Relaxed surfaces of PdLa5Se4 (I4/m)

Miller indices refer to the conventional cell with roughly a = 9.7 Å, c = 6.1 Å. A slab's termination, or an adsorbate's site, needn't be the most stable one. Unless it was free, the lattice is the bulk crystal's, which may come from another functional.

A (310) slab with O added as an adsorbate (15 La, 1 O, 3 Pd and 12 Se atoms), relaxed in RPBE with the first 20 atoms held:
31
Lattice="6.2004 0 0 3.1002 15.3848 0 0 0 21.8545" pbc="T T F"
Se 6.2 0.021 6.43
Se 6.2 6.19 6.443
Se 3.1 9.24 6.438
Se 3.1 3.051 6.469
La 6.2 9.276 6.739
La 3.1 12.308 6.704
Pd 6.2 12.338 6.712
La 6.2 15.356 6.716
La 6.2 3.102 6.783
La 3.1 6.145 6.864
La 6.2 0.013 9.64
La 3.1 3.055 9.669
Se 6.2 3.071 9.694
Pd 3.1 6.154 9.677
La 6.2 6.154 9.677
Se 6.2 9.237 9.66
La 3.1 9.252 9.685
Se 3.1 12.313 9.681
La 6.2 12.295 9.715
Se 6.2 15.38 9.674
La 3.114 6.132 12.491
Pd 0.302 0.231 12.551
La 6.351 3.076 12.609
La 6.098 9.131 12.56
Se 5.881 12.116 12.728
Se 3.25 3.06 12.93
Se 6.216 6.115 12.92
Se 2.988 9.223 12.89
La 2.809 12.461 12.929
La 6.584 15.244 12.932
O 7.989 13.995 14.049

A (310) slab with O added as an adsorbate (15 La, 1 O, 3 Pd and 12 Se atoms), relaxed in RPBE with the first 20 atoms held:
31
Lattice="6.2004 0 0 3.1002 15.3848 0 0 0 21.8545" pbc="T T F"
Se 6.2 0.021 6.43
Se 6.2 6.19 6.443
Se 3.1 9.24 6.438
Se 3.1 3.051 6.469
La 6.2 9.276 6.739
La 3.1 12.308 6.704
Pd 6.2 12.338 6.712
La 6.2 15.356 6.716
La 6.2 3.102 6.783
La 3.1 6.145 6.864
La 6.2 0.013 9.64
La 3.1 3.055 9.669
Se 6.2 3.071 9.694
Pd 3.1 6.154 9.677
La 6.2 6.154 9.677
Se 6.2 9.237 9.66
La 3.1 9.252 9.685
Se 3.1 12.313 9.681
La 6.2 12.295 9.715
Se 6.2 15.38 9.674
La 3.189 6.08 12.481
Pd 6.077 0.056 12.648
La 6.225 3.025 12.608
Se 3.486 9.024 12.65
La 3.023 0.062 12.652
Se 5.737 12.532 12.689
Se 6.313 6.123 12.913
La 6.524 9.39 12.924
Se 3.117 3.078 12.958
La 2.686 12.092 13.013
O 7.681 10.723 14.158

A (310) slab (15 La, 3 Pd and 12 Se atoms), relaxed in RPBE with the first 20 atoms held:
30
Lattice="6.2004 0 0 3.1002 15.3848 0 0 0 21.8545" pbc="T T F"
Se 6.2 0.021 6.43
Se 6.2 6.19 6.443
Se 3.1 9.24 6.438
Se 3.1 3.051 6.469
La 6.2 9.276 6.739
La 3.1 12.308 6.704
Pd 6.2 12.338 6.712
La 6.2 15.356 6.716
La 6.2 3.102 6.783
La 3.1 6.145 6.864
La 6.2 0.013 9.64
La 3.1 3.055 9.669
Se 6.2 3.071 9.694
Pd 3.1 6.154 9.677
La 6.2 6.154 9.677
Se 6.2 9.237 9.66
La 3.1 9.252 9.685
Se 3.1 12.313 9.681
La 6.2 12.295 9.715
Se 6.2 15.38 9.674
La 3.101 6.164 12.487
La 3.102 0.005 12.65
La 6.203 3.034 12.615
La 6.199 9.214 12.571
La 3.102 12.33 12.64
Pd 3.095 15.351 12.645
Se 3.103 3.071 12.919
Se 6.201 6.123 12.908
Se 3.099 9.254 12.888
Se 6.202 12.292 12.924

A (310) slab with CO added as an adsorbate (1 C, 15 La, 1 O, 3 Pd and 12 Se atoms), relaxed in RPBE with the first 20 atoms held:
32
Lattice="6.2004 0 0 3.1002 15.3848 0 0 0 21.8545" pbc="T T F"
Se 6.2 0.021 6.43
Se 6.2 6.19 6.443
Se 3.1 9.24 6.438
Se 3.1 3.051 6.469
La 6.2 9.276 6.739
La 3.1 12.308 6.704
Pd 6.2 12.338 6.712
La 6.2 15.356 6.716
La 6.2 3.102 6.783
La 3.1 6.145 6.864
La 6.2 0.013 9.64
La 3.1 3.055 9.669
Se 6.2 3.071 9.694
Pd 3.1 6.154 9.677
La 6.2 6.154 9.677
Se 6.2 9.237 9.66
La 3.1 9.252 9.685
Se 3.1 12.313 9.681
La 6.2 12.295 9.715
Se 6.2 15.38 9.674
La 3.112 6.146 12.48
Pd 0.134 0.101 12.58
La 6.261 3.076 12.615
La 6.19 9.193 12.565
Se 6.123 12.219 12.83
La 3.037 12.334 12.759
La 6.259 15.351 12.793
Se 3.159 3.088 12.907
Se 6.22 6.135 12.909
Se 3.086 9.217 12.889
C 8.519 14.35 14.059
O 7.74 14.971 14.813

A (310) slab with CO added as an adsorbate (1 C, 15 La, 1 O, 3 Pd and 12 Se atoms), relaxed in RPBE with the first 20 atoms held:
32
Lattice="6.2004 0 0 3.1002 15.3848 0 0 0 21.8545" pbc="T T F"
Se 6.2 0.021 6.43
Se 6.2 6.19 6.443
Se 3.1 9.24 6.438
Se 3.1 3.051 6.469
La 6.2 9.276 6.739
La 3.1 12.308 6.704
Pd 6.2 12.338 6.712
La 6.2 15.356 6.716
La 6.2 3.102 6.783
La 3.1 6.145 6.864
La 6.2 0.013 9.64
La 3.1 3.055 9.669
Se 6.2 3.071 9.694
Pd 3.1 6.154 9.677
La 6.2 6.154 9.677
Se 6.2 9.237 9.66
La 3.1 9.252 9.685
Se 3.1 12.313 9.681
La 6.2 12.295 9.715
Se 6.2 15.38 9.674
La 3.1 6.144 12.492
Pd 6.2 0.068 12.638
La 6.2 3.074 12.606
La 6.2 9.21 12.566
La 3.1 12.297 12.713
La 6.2 15.37 12.662
Se 3.1 3.065 12.92
Se 6.2 6.146 12.916
Se 3.1 9.221 12.887
Se 6.2 12.272 12.87
C 3.1 14.332 14.383
O 3.1 14.795 15.486

A (310) slab with CO added as an adsorbate (1 C, 15 La, 1 O, 3 Pd and 12 Se atoms), relaxed in RPBE with the first 20 atoms held:
32
Lattice="6.2004 0 0 3.1002 15.3848 0 0 0 21.8545" pbc="T T F"
Se 6.2 0.021 6.43
Se 6.2 6.19 6.443
Se 3.1 9.24 6.438
Se 3.1 3.051 6.469
La 6.2 9.276 6.739
La 3.1 12.308 6.704
Pd 6.2 12.338 6.712
La 6.2 15.356 6.716
La 6.2 3.102 6.783
La 3.1 6.145 6.864
La 6.2 0.013 9.64
La 3.1 3.055 9.669
Se 6.2 3.071 9.694
Pd 3.1 6.154 9.677
La 6.2 6.154 9.677
Se 6.2 9.237 9.66
La 3.1 9.252 9.685
Se 3.1 12.313 9.681
La 6.2 12.295 9.715
Se 6.2 15.38 9.674
La 3.1 6.155 12.489
La 6.2 3.034 12.616
La 6.2 9.21 12.568
La 3.1 12.337 12.642
La 6.2 15.381 12.655
Se 3.1 3.086 12.892
Se 6.2 6.128 12.906
Se 3.1 9.255 12.882
Se 6.2 12.272 12.897
Pd 3.1 15.367 12.934
C 3.1 15.314 14.849
O 3.1 15.319 16.026
